Relaxed structures: Pm-3m BaMoO3(100) on R-3m CuAlO2(01-12)

2 cells of BaMoO3(100) on 2 of CuAlO2(01-12), with [01-1] along [2-1-10]; the film is strained by +3.2% and −0.5% in the plane and −0.7% along its normal. The learned potential PET-MAD placed the film on the substrate, for up to three pairs of terminations. DFT then relaxed up to 6 Å on each side of the interface, with the rest of the substrate held and the rest of the film rigid, and the same atoms of each slab alone.

The interface (16 Al, 6 Ba, 16 Cu, 6 Mo and 50 O atoms), relaxed in r2SCAN+rVV10:
94
Lattice="5.6686 0 0 0 5.8806 0 0 0 43.2" pbc="T T F"
O 1.416 2.818 7.012
O 4.25 2.818 7.012
Cu 1.417 1.032 7.5
Cu 4.252 1.032 7.5
Al 2.834 3.791 7.577
Al 5.668 3.791 7.577
O 1.416 5.087 7.922
O 4.251 5.087 7.922
O 2.833 3.541 9.41
O 5.668 3.541 9.41
Cu 0.001 1.752 9.882
Cu 2.835 1.752 9.882
Al 1.416 4.711 9.851
Al 4.25 4.711 9.851
O 0 5.853 10.359
O 2.834 5.853 10.359
O 1.417 4.255 11.707
O 4.251 4.255 11.707
Cu 1.417 2.466 12.217
Cu 4.252 2.466 12.217
Al 0 5.406 12.217
Al 2.834 5.406 12.217
O 1.417 0.677 12.735
O 4.252 0.677 12.735
O 0 4.937 14.057
O 2.834 4.937 14.057
Al 1.417 0.208 14.575
Al 4.252 0.208 14.575
Cu 0 3.148 14.575
Cu 2.834 3.148 14.575
O 0 1.36 15.093
O 2.834 1.36 15.093
O 1.417 5.62 16.414
O 4.252 5.62 16.414
Al 0 0.891 16.932
Al 2.834 0.891 16.932
Cu 1.417 3.832 16.932
Cu 4.252 3.832 16.932
O 1.417 2.043 17.451
O 4.252 2.043 17.451
O 0 0.422 18.772
O 2.834 0.422 18.772
Al 1.417 1.574 19.29
Al 4.252 1.574 19.29
Cu 0 4.515 19.29
Cu 2.834 4.515 19.29
O 0 2.729 19.79
O 2.834 2.728 19.799
O 1.412 1.126 21.149
O 4.256 1.126 21.149
Al 0 2.306 21.636
Cu 1.409 5.21 21.606
Cu 4.26 5.21 21.605
Al 2.834 2.305 21.659
O 1.407 3.424 22.118
O 4.261 3.424 22.118
O 2.834 1.94 23.547
O 0 1.861 23.63
Cu 0 0.047 23.801
Cu 2.834 0.132 23.759
Al 1.392 3.1 24.042
Al 4.277 3.1 24.042
O 0 4.216 24.278
O 2.834 4.268 24.289
O 1.432 2.762 25.994
O 4.236 2.762 25.994
Mo 5.668 1.227 26.213
Mo 2.834 4.414 26.29
O 1.433 5.747 26.339
O 4.234 5.747 26.339
Ba 2.834 1.395 28.122
Ba 5.668 4.212 28.107
O 5.668 1.384 28.186
O 2.833 4.207 28.241
Mo 5.668 1.323 30.179
O 1.416 2.789 30.206
O 4.251 2.789 30.206
Mo 2.834 4.251 30.203
O 1.415 5.731 30.161
O 4.252 5.731 30.161
Ba 2.832 1.32 32.147
Ba 5.666 4.26 32.147
O 0 1.323 32.164
O 2.835 4.263 32.164
Mo 5.667 1.321 34.181
O 1.416 2.791 34.196
O 4.253 2.791 34.194
Mo 2.833 4.261 34.181
O 1.418 5.731 34.194
O 4.25 5.731 34.196
Ba 2.834 1.323 36.061
Ba 0 4.263 36.061
O 5.668 1.317 36.169
O 2.833 4.258 36.169

The strained slab of Pm-3m BaMoO3(100) alone (6 Ba, 6 Mo and 18 O atoms), relaxed in r2SCAN+rVV10:
30
Lattice="5.6686 0 0 0 5.8806 0 0 0 23.04" pbc="T T F"
Mo 5.667 1.353 6.629
O 1.416 2.823 6.561
O 4.25 2.822 6.562
Mo 2.833 4.293 6.629
O 1.416 5.763 6.562
O 4.25 5.763 6.561
Ba 2.833 1.352 8.465
Ba 5.667 4.293 8.465
O 5.668 1.352 8.559
O 2.833 4.293 8.559
Mo 5.668 1.352 10.547
O 1.417 2.822 10.539
O 4.25 2.822 10.539
Mo 2.833 4.293 10.547
O 1.416 5.763 10.539
O 4.251 5.763 10.539
O 0 1.353 12.509
Ba 2.832 1.35 12.492
O 2.835 4.293 12.509
Ba 5.666 4.291 12.492
Mo 5.667 1.351 14.527
O 1.416 2.821 14.541
O 4.253 2.821 14.54
Mo 2.833 4.291 14.527
O 1.418 5.762 14.54
O 4.25 5.761 14.541
Ba 2.834 1.353 16.406
Ba 0 4.293 16.406
O 5.668 1.348 16.514
O 2.833 4.288 16.514

The interface (16 Al, 6 Ba, 16 Cu, 6 Mo and 50 O atoms), relaxed in r2SCAN+rVV10:
94
Lattice="5.6686 0 0 0 5.8806 0 0 0 43.2" pbc="T T F"
O 1.416 2.818 6.623
O 4.25 2.818 6.623
Cu 1.417 1.032 7.112
Cu 4.252 1.032 7.112
Al 2.834 3.791 7.188
Al 5.668 3.791 7.188
O 1.416 5.087 7.533
O 4.251 5.087 7.533
O 2.833 3.541 9.021
O 5.668 3.541 9.021
Cu 0.001 1.752 9.493
Cu 2.835 1.752 9.493
Al 1.416 4.711 9.463
Al 4.25 4.711 9.463
O 0 5.853 9.971
O 2.834 5.853 9.971
O 1.417 4.255 11.319
O 4.251 4.255 11.319
Cu 1.417 2.466 11.829
Cu 4.252 2.466 11.829
Al 0 5.406 11.829
Al 2.834 5.406 11.829
O 1.417 0.677 12.347
O 4.252 0.677 12.347
O 0 4.937 13.668
O 2.834 4.937 13.668
Al 1.417 0.208 14.186
Al 4.252 0.208 14.186
Cu 0 3.148 14.186
Cu 2.834 3.148 14.186
O 0 1.36 14.704
O 2.834 1.36 14.704
O 1.417 5.62 16.026
O 4.252 5.62 16.026
Al 0 0.891 16.544
Al 2.834 0.891 16.544
Cu 1.417 3.832 16.544
Cu 4.252 3.832 16.544
O 1.417 2.043 17.062
O 4.252 2.043 17.062
O 0 0.422 18.383
O 2.834 0.422 18.383
Al 1.417 1.574 18.901
Al 4.252 1.574 18.901
Cu 0 4.515 18.901
Cu 2.834 4.515 18.901
O 2.84 2.725 19.426
O 5.664 2.725 19.426
O 1.417 1.116 20.758
O 4.252 1.099 20.76
Cu 1.418 5.209 21.226
Al 2.845 2.241 21.271
Al 5.659 2.241 21.271
Cu 4.252 5.19 21.28
O 1.418 3.414 21.71
O 4.252 3.391 21.788
O 0.022 1.827 23.205
O 2.814 1.827 23.206
Al 1.418 3.157 23.492
Al 4.253 3.041 23.643
Cu 0.047 5.858 23.562
Cu 2.79 5.858 23.564
O 0.003 4.077 24.178
O 2.834 4.076 24.179
O 4.259 2.385 26.523
Ba 4.26 5.314 26.555
O 1.425 5.495 26.626
Ba 1.425 2.44 26.667
Mo 4.26 2.428 28.535
O 0.01 3.913 28.518
O 2.841 3.913 28.519
Mo 1.426 5.402 28.535
O 0.007 0.979 28.572
O 2.844 0.979 28.572
Ba 1.426 2.451 30.578
O 4.26 2.454 30.55
O 1.426 5.374 30.56
Ba 4.26 5.38 30.563
O 0.009 0.976 32.527
O 2.845 0.974 32.529
Mo 4.26 2.445 32.521
O 0.01 3.915 32.529
O 2.844 3.917 32.527
Mo 1.425 5.386 32.521
O 4.26 2.442 34.526
O 1.426 5.382 34.526
Ba 1.425 2.447 34.606
Ba 4.26 5.388 34.606
Mo 4.266 2.45 36.443
Mo 1.431 5.391 36.443
O 0.01 0.978 36.528
O 2.839 0.97 36.527
O 0.005 3.91 36.527
O 2.844 3.919 36.528

The strained slab of Pm-3m BaMoO3(100) alone (6 Ba, 6 Mo and 18 O atoms), relaxed in r2SCAN+rVV10:
30
Lattice="5.6686 0 0 0 5.8806 0 0 0 23.04" pbc="T T F"
O 4.264 2.437 6.522
O 1.43 5.377 6.522
Ba 1.429 2.44 6.645
Ba 4.264 5.38 6.645
O 0.013 0.968 8.517
O 2.847 0.968 8.518
Mo 4.264 2.438 8.518
O 0.012 3.909 8.518
O 2.847 3.908 8.518
Mo 1.43 5.379 8.518
O 4.263 2.439 10.546
O 1.429 5.379 10.546
Ba 1.429 2.439 10.566
Ba 4.263 5.378 10.566
O 0.013 0.97 12.511
O 2.848 0.968 12.513
Mo 4.263 2.438 12.505
O 0.014 3.908 12.513
O 2.847 3.91 12.511
Mo 1.429 5.379 12.505
O 4.264 2.435 14.51
O 1.429 5.375 14.51
Ba 1.429 2.441 14.59
Ba 4.263 5.381 14.59
Mo 4.269 2.443 16.427
Mo 1.435 5.384 16.427
O 0.013 0.972 16.512
O 2.843 0.963 16.511
O 0.008 3.904 16.511
O 2.848 3.912 16.512
